Relaxed structures: Fd-3m MgAl2O4(111) on P-3m1 MgAl2C2(0001)

2 cells of MgAl2O4(111) on 6 of MgAl2C2(0001), with [1-10] along [1-100]; the film is strained by +2.3% and +2.3% in the plane and −0.9% along its normal. The learned potential PET-MAD placed the film on the substrate, for up to three pairs of terminations. DFT then relaxed up to 6 Å on each side of the interface, with the rest of the substrate held and the rest of the film rigid, and the same atoms of each slab alone.

The interface (80 Al, 48 C, 40 Mg and 64 O atoms), relaxed in r2SCAN+rVV10:
232
Lattice="0 5.8304 0 -10.0986 0 0 0 0 53.76" pbc="T T F"
Al -8.416 0.975 6.524
Al -5.05 0.975 6.524
Al -1.684 0.975 6.524
Al -6.733 3.891 6.524
Al -3.367 3.891 6.524
Al -0.001 3.891 6.524
C -6.733 1.946 6.955
C -3.367 1.946 6.955
C 0 1.946 6.955
C -8.416 4.861 6.955
C -5.05 4.861 6.955
C -1.683 4.861 6.955
Mg -6.731 0.004 8.541
Mg -3.365 0.004 8.541
Mg 0.001 0.004 8.541
Mg -8.415 2.919 8.541
Mg -5.048 2.919 8.541
Mg -1.682 2.919 8.541
C -8.415 0.973 10.097
C -5.049 0.973 10.097
C -1.682 0.973 10.097
C -6.732 3.888 10.097
C -3.365 3.888 10.097
C 0.001 3.888 10.097
Al -6.733 1.945 10.558
Al -3.367 1.945 10.558
Al -0.001 1.945 10.558
Al -8.416 4.86 10.558
Al -5.05 4.86 10.558
Al -1.684 4.86 10.558
Al -8.415 0.972 12.29
Al -5.049 0.972 12.29
Al -1.683 0.972 12.29
Al -6.732 3.887 12.29
Al -3.366 3.887 12.29
Al 0 3.887 12.29
C -6.732 1.944 12.754
C -3.366 1.944 12.754
C 0 1.944 12.754
C -8.415 4.859 12.754
C -5.049 4.859 12.754
C -1.683 4.859 12.754
Mg -6.732 0 14.308
Mg -3.366 0 14.308
Mg 0 0 14.308
Mg -8.415 2.915 14.308
Mg -5.049 2.915 14.308
Mg -1.683 2.915 14.308
C -8.415 0.972 15.861
C -5.049 0.972 15.861
C -1.683 0.972 15.861
C -6.732 3.887 15.861
C -3.366 3.887 15.861
C 0 3.887 15.861
Al -6.732 1.944 16.326
Al -3.366 1.944 16.326
Al 0 1.944 16.326
Al -8.415 4.859 16.326
Al -5.049 4.859 16.326
Al -1.683 4.859 16.326
Al -8.415 0.972 18.05
Al -5.049 0.972 18.05
Al -1.683 0.972 18.05
Al -6.732 3.887 18.05
Al -3.366 3.887 18.05
Al 0 3.887 18.05
C -6.732 1.944 18.514
C -3.366 1.944 18.514
C 0 1.944 18.514
C -8.415 4.859 18.514
C -5.049 4.859 18.514
C -1.683 4.859 18.514
Mg -6.732 0 20.068
Mg -3.366 0 20.068
Mg 0 0 20.068
Mg -8.415 2.915 20.068
Mg -5.049 2.915 20.068
Mg -1.683 2.915 20.068
C -8.415 0.972 21.622
C -5.049 0.972 21.622
C -1.683 0.972 21.622
C -6.732 3.887 21.622
C -3.366 3.887 21.622
C 0 3.887 21.622
Al -6.732 1.944 22.086
Al -3.366 1.944 22.086
Al 0 1.944 22.086
Al -8.415 4.859 22.086
Al -5.049 4.859 22.086
Al -1.683 4.859 22.086
Al -8.434 0.995 23.815
Al -1.671 0.986 23.832
Al -6.75 3.878 23.815
Al -3.344 3.876 23.804
Al -0.001 3.928 23.801
Al -5.046 0.92 23.853
C -8.418 4.879 24.245
C -6.724 1.926 24.285
C -3.375 1.936 24.3
C -10.097 1.98 24.258
C -5.041 4.818 24.285
C -1.689 4.866 24.262
Mg -5.05 2.919 25.67
Mg -7.012 5.752 25.846
Mg -1.48 2.947 25.865
Mg -8.565 3.033 25.867
Mg -3.106 5.711 25.885
Mg -0.014 0.036 26.031
C -6.829 3.939 27.223
C -0.016 3.907 27.284
C -1.601 0.954 27.401
C -8.416 0.98 27.551
C -5.041 1.003 27.573
Al -6.795 2.055 27.626
C -3.378 3.92 27.551
Al -5.147 4.794 27.62
Al -3.226 1.95 27.679
Al -0.007 2.097 28.13
Al -8.544 4.787 28.125
Al -1.539 4.831 28.166
Al -5.05 1.002 29.48
Mg -8.314 1.008 29.804
Mg -3.502 3.919 29.792
O -9.588 2.384 30.025
O -8.982 5.072 29.968
O -1.62 4.213 30.057
O -6.533 1.019 30.462
O -1.806 1.046 30.483
O -4.294 2.298 30.454
O -6.647 3.869 30.528
O -4.344 5.52 30.461
Al -0.856 2.429 31.243
Al -8.373 3.949 31.261
Al -0.972 5.411 31.299
Al -3.338 1.031 31.538
Al -5.928 2.494 31.55
Al -5.924 5.319 31.532
O -0.017 3.935 32.136
O -0.186 0.971 32.424
O -5.059 1.012 32.469
O -2.398 2.352 32.526
O -7.564 2.63 32.506
O -7.524 5.21 32.516
O -2.44 5.542 32.546
O -5.26 3.913 32.615
Mg -8.454 0.997 33.133
Mg -3.376 3.929 33.159
Al -1.668 1.02 33.731
Al -6.789 3.926 33.766
Mg -0.023 3.93 34.218
Mg -5.067 1.012 34.403
O -3.196 1.015 34.947
O -0.962 2.308 34.947
O -6.009 2.634 34.948
O -8.245 3.93 34.947
O -6.011 5.223 34.947
O -0.96 5.549 34.948
O -8.439 1.014 35.059
O -3.39 3.929 35.059
Al -0.024 1.013 36.035
Al -7.598 2.471 36.034
Al -2.546 2.472 36.035
Al -5.073 3.928 36.035
Al -7.596 5.387 36.035
Al -2.549 5.387 36.034
O -1.706 1.013 37.01
O -6.755 3.928 37.01
O -6.948 1.014 37.122
O -9.185 2.308 37.121
O -4.133 2.635 37.122
O -1.898 3.929 37.122
O -4.135 5.224 37.121
O -9.182 5.551 37.122
Mg -5.072 1.014 37.733
Mg -0.022 3.929 37.733
Al -8.438 1.014 38.341
Al -3.389 3.93 38.341
Mg -1.705 1.014 38.95
Mg -6.754 3.929 38.95
O -9.928 1.015 39.56
O -7.694 2.308 39.56
O -2.643 2.634 39.561
O -4.879 3.93 39.56
O -2.645 5.223 39.56
O -7.692 5.549 39.561
O -5.073 1.014 39.672
O -0.024 3.929 39.672
Al -6.756 1.013 40.648
Al -9.279 2.472 40.648
Al -4.232 2.471 40.647
Al -1.707 3.928 40.648
Al -9.281 5.387 40.647
Al -4.229 5.387 40.648
O -8.438 1.013 41.623
O -3.389 3.928 41.623
O -3.581 1.014 41.734
O -5.818 2.308 41.734
O -0.766 2.635 41.735
O -8.631 3.929 41.734
O -0.769 5.224 41.734
O -5.816 5.551 41.735
Mg -1.704 1.014 42.381
Mg -6.758 3.929 42.426
Al -5.041 1.016 42.938
Al -0.043 3.929 42.963
Mg -8.494 1.012 43.54
Mg -3.337 3.932 43.591
O -4.386 2.338 44.121
O -9.323 2.642 44.132
O -1.475 3.928 44.143
O -9.322 5.212 44.133
O -4.384 5.526 44.125
O -6.632 1.016 44.204
O -1.747 1.012 44.286
O -6.763 3.933 44.487
Al -5.836 2.383 45.239
Al -8.598 3.925 45.207
Al -5.84 5.483 45.239
Al -3.329 1.012 45.403
Al -0.927 2.459 45.37
Al -0.927 5.396 45.371
O -5.076 1.015 46.21
O -0.16 1.012 46.202
O -2.53 2.394 46.24
O -0.01 3.928 46.214
O -2.531 5.459 46.24
O -5.19 3.924 46.547
O -7.504 2.576 46.57
O -7.495 5.294 46.581
Mg -8.551 1.017 46.78
Mg -3.289 3.926 46.881
Al -6.744 3.93 47.256

The strained slab of Fd-3m MgAl2O4(111) alone (32 Al, 16 Mg and 64 O atoms), relaxed in r2SCAN+rVV10:
112
Lattice="0 5.8304 0 -10.0986 0 0 0 0 32" pbc="T T F"
Al -5.091 1.016 7.156
Mg -8.557 1.014 7.483
Mg -3.264 3.931 7.526
O -4.346 2.405 7.718
O -4.34 5.461 7.721
O -6.655 1.013 7.79
O -1.739 1.014 8.11
O -9.312 2.552 8.091
O -6.765 3.93 8.118
O -1.576 3.929 8.142
O -9.312 5.307 8.091
Al -8.514 3.929 8.94
Al -0.813 2.485 8.977
Al -0.812 5.373 8.977
Al -6.003 2.579 9.103
Al -6.005 5.284 9.103
Al -3.211 1.013 9.157
O -5.056 1.016 9.816
O -10.086 3.929 10.059
O -5.192 3.932 10.123
O -0.262 1.014 10.19
O -2.502 2.303 10.208
O -7.449 2.611 10.213
O -7.449 5.251 10.213
O -2.501 5.555 10.21
Mg -8.499 1.015 10.764
Mg -3.333 3.929 10.811
Al -1.681 1.015 11.395
Al -6.794 3.931 11.416
Mg -5.067 1.015 11.928
Mg -0.024 3.93 11.973
O -3.197 1.017 12.61
O -0.963 2.31 12.61
O -6.01 2.636 12.611
O -8.246 3.932 12.61
O -6.012 5.225 12.61
O -0.96 5.551 12.611
O -8.44 1.016 12.722
O -3.391 3.931 12.722
Al -0.024 1.015 13.697
Al -7.599 2.473 13.696
Al -2.547 2.474 13.697
Al -5.074 3.93 13.697
Al -7.596 5.389 13.697
Al -2.549 5.388 13.696
O -1.706 1.015 14.673
O -6.756 3.93 14.673
O -6.948 1.016 14.784
O -9.185 2.31 14.784
O -4.133 2.637 14.785
O -1.899 3.931 14.784
O -4.136 5.225 14.784
O -9.183 5.552 14.785
Mg -5.073 1.016 15.395
Mg -0.023 3.931 15.395
Al -8.438 1.016 16.003
Al -3.389 3.931 16.003
Mg -1.706 1.016 16.612
Mg -6.755 3.931 16.612
O -9.929 1.017 17.222
O -7.695 2.31 17.222
O -2.643 2.636 17.223
O -4.88 3.932 17.222
O -2.646 5.225 17.222
O -7.693 5.551 17.223
O -5.074 1.016 17.334
O -0.024 3.931 17.334
Al -6.757 1.015 18.31
Al -9.279 2.474 18.31
Al -4.232 2.473 18.309
Al -1.707 3.93 18.31
Al -9.282 5.388 18.309
Al -4.23 5.389 18.31
O -8.439 1.015 19.285
O -3.39 3.93 19.285
O -3.582 1.016 19.397
O -5.819 2.31 19.396
O -0.767 2.637 19.397
O -8.631 3.931 19.397
O -0.77 5.225 19.396
O -5.816 5.552 19.397
Mg -1.705 1.016 20.043
Mg -6.759 3.931 20.088
Al -5.041 1.017 20.6
Al -0.044 3.931 20.625
Mg -8.495 1.014 21.203
Mg -3.338 3.933 21.253
O -4.386 2.34 21.783
O -9.323 2.643 21.795
O -1.476 3.93 21.805
O -9.322 5.214 21.796
O -4.385 5.528 21.787
O -6.633 1.018 21.867
O -1.748 1.013 21.948
O -6.764 3.935 22.149
Al -5.837 2.384 22.901
Al -8.599 3.927 22.87
Al -5.841 5.484 22.902
Al -0.928 2.461 23.032
Al -0.927 5.397 23.033
Al -3.33 1.013 23.065
O -5.076 1.017 23.872
O -0.161 1.014 23.864
O -2.531 2.395 23.903
O -0.011 3.929 23.877
O -2.532 5.46 23.903
O -7.505 2.578 24.232
O -5.191 3.926 24.21
O -7.496 5.295 24.244
Mg -8.552 1.019 24.442
Mg -3.29 3.927 24.544
Al -6.745 3.932 24.918
